Relaxed crystal structures

HfCoCu (Cmcm), relaxed in r2SCAN:
{"group": "Cmcm", "cell": {"a": 3.931, "b": 8.74, "c": 4.915}, "sites": [["Hf", "4c", 0, 0.2945, 0.25], ["Co", "4c", 0, 0.5968, 0.25], ["Cu", "4a", 0, 0, 0]]}

HfTaTe (P4/nmm), relaxed in r2SCAN:
{"group": "P4/nmm", "origin": 2, "cell": {"a": 3.602, "c": 10.903}, "sites": [["Hf", "2c", 0.25, 0.25, 0.2163], ["Ta", "2c", 0.25, 0.25, 0.9337], ["Te", "2c", 0.25, 0.25, 0.6544]]}

HfFeSi (Pnma), relaxed in PBEsol:
{"group": "Pnma", "cell": {"a": 6.292, "b": 3.942, "c": 6.837}, "sites": [["Hf", "4c", 0.0075, 0.25, 0.1976], ["Fe", "4c", 0.3435, 0.25, 0.9378], ["Si", "4c", 0.209, 0.25, 0.6072]]}

HfNiPb (F-43m), relaxed in r2SCAN:
{"group": "F-43m", "cell": {"a": 6.153}, "sites": [["Hf", "4a", 0, 0, 0], ["Ni", "4c", 0.25, 0.25, 0.25], ["Pb", "4b", 0.5, 0.5, 0.5]]}
